Relaxed structures: Fm-3m Cu(111) on Pm-3m TmAu(111)

4 cells of Cu(111) on 1 of TmAu(111), with [01-1] along [10-1]; the film is strained by −1.7% and −1.7% in the plane and +1.2% along its normal. The learned potential PET-MAD placed the film on the substrate, for up to three pairs of terminations. DFT then relaxed up to 6 Å on each side of the interface, with the rest of the substrate held and the rest of the film rigid, and the same atoms of each slab alone.

The interface (6 Au, 24 Cu and 6 Tm atoms), relaxed in r2SCAN+rVV10:
36
Lattice="4.9633 0 0 -2.4816 4.2983 0 0 0 38.4" pbc="T T F"
Tm 4.955 0.003 7.425
Au -0.007 2.869 8.463
Tm 2.477 1.433 9.478
Au 4.959 0 10.377
Tm 0.001 2.865 11.579
Au 2.482 1.433 12.693
Tm 4.959 0.003 13.597
Au -0.003 2.869 14.601
Tm 2.468 1.443 15.623
Au 4.96 0.004 16.612
Tm -0.017 2.88 17.909
Au 2.47 1.445 18.405
Cu 0.007 0.004 20.317
Cu -1.216 2.16 20.548
Cu 0.01 4.283 20.549
Cu 1.23 2.163 20.561
Cu 1.252 0.708 22.58
Cu 3.755 0.707 22.578
Cu 0.019 2.864 22.618
Cu 2.502 2.874 22.58
Cu 0.047 1.414 24.673
Cu 2.529 1.415 24.657
Cu -1.198 3.566 24.673
Cu 1.289 3.565 24.673
Cu -1.175 2.121 26.74
Cu 1.307 2.121 26.74
Cu -2.416 4.27 26.74
Cu 0.066 4.27 26.74
Cu 1.311 0.68 28.793
Cu 3.792 0.68 28.793
Cu 0.07 2.829 28.793
Cu 2.551 2.829 28.793
Cu 0.07 1.397 30.847
Cu 2.551 1.397 30.847
Cu -1.171 3.546 30.847
Cu 1.311 3.546 30.847

The slab of Pm-3m TmAu(111) alone (6 Au and 6 Tm atoms), relaxed in r2SCAN+rVV10:
12
Lattice="4.9633 0 0 -2.4816 4.2983 0 0 0 25.6" pbc="T T F"
Tm 4.955 0.003 7.204
Au -0.007 2.869 8.242
Tm 2.477 1.433 9.257
Au 4.959 0 10.156
Tm 0.001 2.865 11.357
Au 2.482 1.433 12.472
Tm 4.949 0.008 13.324
Au -0.018 2.877 14.516
Tm 2.464 1.443 15.378
Au 4.948 0.009 16.338
Tm -0.011 2.873 17.512
Au 2.477 1.436 18.096

The strained slab of Fm-3m Cu(111) alone (24 Cu atoms), relaxed in r2SCAN+rVV10:
24
Lattice="4.9633 0 0 -2.4816 4.2983 0 0 0 24" pbc="T T F"
Cu 0 0.016 6.836
Cu 2.481 0.016 6.836
Cu -1.241 2.165 6.836
Cu 1.24 2.165 6.836
Cu 1.238 0.734 8.891
Cu 3.72 0.734 8.891
Cu -0.002 2.883 8.891
Cu 2.479 2.883 8.891
Cu 0.016 1.44 10.959
Cu 2.498 1.44 10.959
Cu -1.224 3.589 10.959
Cu 1.257 3.589 10.959
Cu 0.027 0.003 13.025
Cu 2.508 0.003 13.025
Cu -1.214 2.152 13.025
Cu 1.268 2.152 13.025
Cu 1.272 0.711 15.077
Cu 3.753 0.711 15.077
Cu 0.031 2.861 15.077
Cu 2.513 2.861 15.077
Cu 0.031 1.429 17.131
Cu 2.513 1.429 17.131
Cu -1.21 3.578 17.131
Cu 1.272 3.578 17.131

The interface (6 Au, 24 Cu and 6 Tm atoms), relaxed in r2SCAN+rVV10:
36
Lattice="4.9633 0 0 -2.4816 4.2983 0 0 0 38.4" pbc="T T F"
Au 0 2.871 7.484
Tm 2.482 1.437 8.108
Au 4.958 0.001 9.406
Tm -0.001 2.867 10.336
Au 2.483 1.436 11.127
Tm 0 0 12.449
Au -0.02 2.875 13.507
Tm 2.478 1.433 14.499
Au 4.955 0.003 15.351
Tm -0.013 2.87 16.487
Au 2.443 1.45 17.678
Tm 4.921 0.019 18.339
Cu 1.2 2.165 20.13
Cu 2.445 0.016 20.19
Cu 3.683 2.16 20.195
Cu 4.931 0.01 20.792
Cu -0.004 2.864 22.318
Cu 1.271 0.735 22.569
Cu 3.68 0.737 22.591
Cu 2.477 2.823 22.573
Cu 0.02 1.427 24.595
Cu 2.498 1.419 24.649
Cu -1.21 3.561 24.585
Cu 1.253 3.562 24.596
Cu -1.206 2.125 26.68
Cu 1.276 2.125 26.68
Cu -2.446 4.274 26.68
Cu 0.035 4.274 26.68
Cu 1.28 0.684 28.733
Cu 3.762 0.684 28.733
Cu 0.039 2.833 28.733
Cu 2.521 2.833 28.733
Cu 0.039 1.401 30.786
Cu 2.521 1.401 30.786
Cu -1.202 3.55 30.786
Cu 1.28 3.55 30.786

The slab of Pm-3m TmAu(111) alone (6 Au and 6 Tm atoms), relaxed in r2SCAN+rVV10:
12
Lattice="4.9633 0 0 -2.4816 4.2983 0 0 0 25.6" pbc="T T F"
Au 0 2.871 7.209
Tm 2.482 1.437 7.832
Au 4.958 0.001 9.13
Tm -0.001 2.867 10.06
Au 2.483 1.436 10.851
Tm 0 0 12.173
Au -0.008 2.869 13.113
Tm 2.463 1.444 14.107
Au 4.929 0.02 15.178
Tm -0.037 2.886 16.121
Au 2.447 1.452 17.192
Tm 4.922 0.023 18.053
